Relaxed surfaces of MgPd2Ga (Fm-3m)

Miller indices refer to the conventional cell with roughly a = 6.2 Å. A slab's termination, or an adsorbate's site, needn't be the most stable one. Unless it was free, the lattice is the bulk crystal's, which may come from another functional.

A (110) slab (4 Ga, 4 Mg and 8 Pd atoms), relaxed in RPBE:
16
Lattice="4.4739 0 0 0 6.327 0 0 0 21.0308" pbc="T T F"
Mg 0 0 7.008
Ga 0 3.164 7.134
Pd 2.237 1.658 7.293
Pd 2.237 4.669 7.293
Ga 2.237 0 9.344
Pd 0 1.578 9.417
Pd 0 4.749 9.417
Mg 2.237 3.164 9.455
Mg 0 0 11.576
Pd 2.237 1.585 11.614
Pd 2.237 4.742 11.614
Ga 0 3.164 11.687
Pd 0 1.505 13.738
Pd 0 4.822 13.738
Ga 2.237 0 13.897
Mg 2.237 3.164 14.023

A (110) slab with H added as an adsorbate (8 Ga, 1 H, 8 Mg and 16 Pd atoms), relaxed in RPBE with the first 16 atoms held:
33
Lattice="4.4739 6.327 0 -4.4739 6.327 0 0 0 21.0308" pbc="T T F"
Mg 0 0 5.758
Mg 0 6.327 5.758
Ga 0 3.164 5.884
Ga 0 9.491 5.884
Pd -2.237 4.669 6.043
Pd 2.237 4.669 6.043
Pd -2.237 7.985 6.043
Pd 2.237 7.985 6.043
Ga -2.237 6.327 8.094
Ga 2.237 6.327 8.094
Pd 0 1.578 8.167
Mg -2.237 3.164 8.205
Mg 2.237 3.164 8.205
Pd 0 4.749 8.167
Pd 0 7.905 8.167
Pd 0 11.076 8.167
Mg 0 6.35 10.332
Mg 0 12.631 10.332
Pd -2.232 4.728 10.366
Pd 2.232 4.728 10.366
Pd -2.242 7.926 10.366
Pd 2.242 7.926 10.366
Ga 0 9.491 10.392
Ga 0 3.164 10.478
Pd 0 1.42 12.493
Pd 0 4.907 12.493
Ga -2.237 6.327 12.633
Ga 2.237 6.327 12.633
Pd 0 7.929 12.553
Pd 0 11.052 12.553
Mg -2.168 3.164 12.771
Mg 2.168 3.164 12.771
H 0 9.491 13.485

A (110) slab with CO added as an adsorbate (1 C, 8 Ga, 8 Mg, 1 O and 16 Pd atoms), relaxed in RPBE with the first 16 atoms held:
34
Lattice="4.4739 6.327 0 -4.4739 6.327 0 0 0 21.0308" pbc="T T F"
Mg 0 0 5.758
Mg 0 6.327 5.758
Ga 0 3.164 5.884
Ga 0 9.491 5.884
Pd -2.237 4.669 6.043
Pd 2.237 4.669 6.043
Pd -2.237 7.985 6.043
Pd 2.237 7.985 6.043
Ga -2.237 6.327 8.094
Ga 2.237 6.327 8.094
Pd 0 1.578 8.167
Mg -2.237 3.164 8.205
Mg 2.237 3.164 8.205
Pd 0 4.749 8.167
Pd 0 7.905 8.167
Pd 0 11.076 8.167
Mg -0.003 6.301 10.348
Pd -2.237 7.912 10.342
Pd 2.232 7.912 10.342
Mg -0.002 12.639 10.307
Ga -0.002 3.17 10.406
Pd -2.2 4.728 10.409
Pd 2.194 4.729 10.41
Ga -0.002 9.48 10.45
Pd -0.003 1.526 12.44
Pd -0.004 7.792 12.483
Pd -0.004 11.173 12.484
Ga -2.288 6.356 12.583
Ga 2.281 6.357 12.583
Pd -0.006 4.741 12.72
Mg -2.178 9.469 12.724
Mg 2.17 9.468 12.724
C -0.006 4.457 14.631
O -0.007 4.385 15.787

A (110) slab with CO added as an adsorbate (1 C, 8 Ga, 8 Mg, 1 O and 16 Pd atoms), relaxed in RPBE with the first 16 atoms held:
34
Lattice="4.4739 6.327 0 -4.4739 6.327 0 0 0 21.0308" pbc="T T F"
Mg 0 0 5.758
Mg 0 6.327 5.758
Ga 0 3.164 5.884
Ga 0 9.491 5.884
Pd -2.237 4.669 6.043
Pd 2.237 4.669 6.043
Pd -2.237 7.985 6.043
Pd 2.237 7.985 6.043
Ga -2.237 6.327 8.094
Ga 2.237 6.327 8.094
Pd 0 1.578 8.167
Mg -2.237 3.164 8.205
Mg 2.237 3.164 8.205
Pd 0 4.749 8.167
Pd 0 7.905 8.167
Pd 0 11.076 8.167
Mg -0.001 0.032 10.322
Ga 0 3.165 10.346
Mg -0.001 6.298 10.322
Pd -2.23 4.728 10.386
Pd 2.228 4.728 10.387
Pd -2.246 7.928 10.387
Pd 2.244 7.928 10.387
Ga -0.001 9.492 10.493
Pd -0.002 7.64 12.502
Pd 0 11.347 12.503
Pd 0 1.726 12.612
Pd 0 4.609 12.612
Ga -2.236 6.328 12.652
Ga 2.237 6.332 12.652
Mg -2.014 9.494 12.73
Mg 2.013 9.493 12.732
C 0.006 3.168 14.117
O 0.009 3.167 15.296
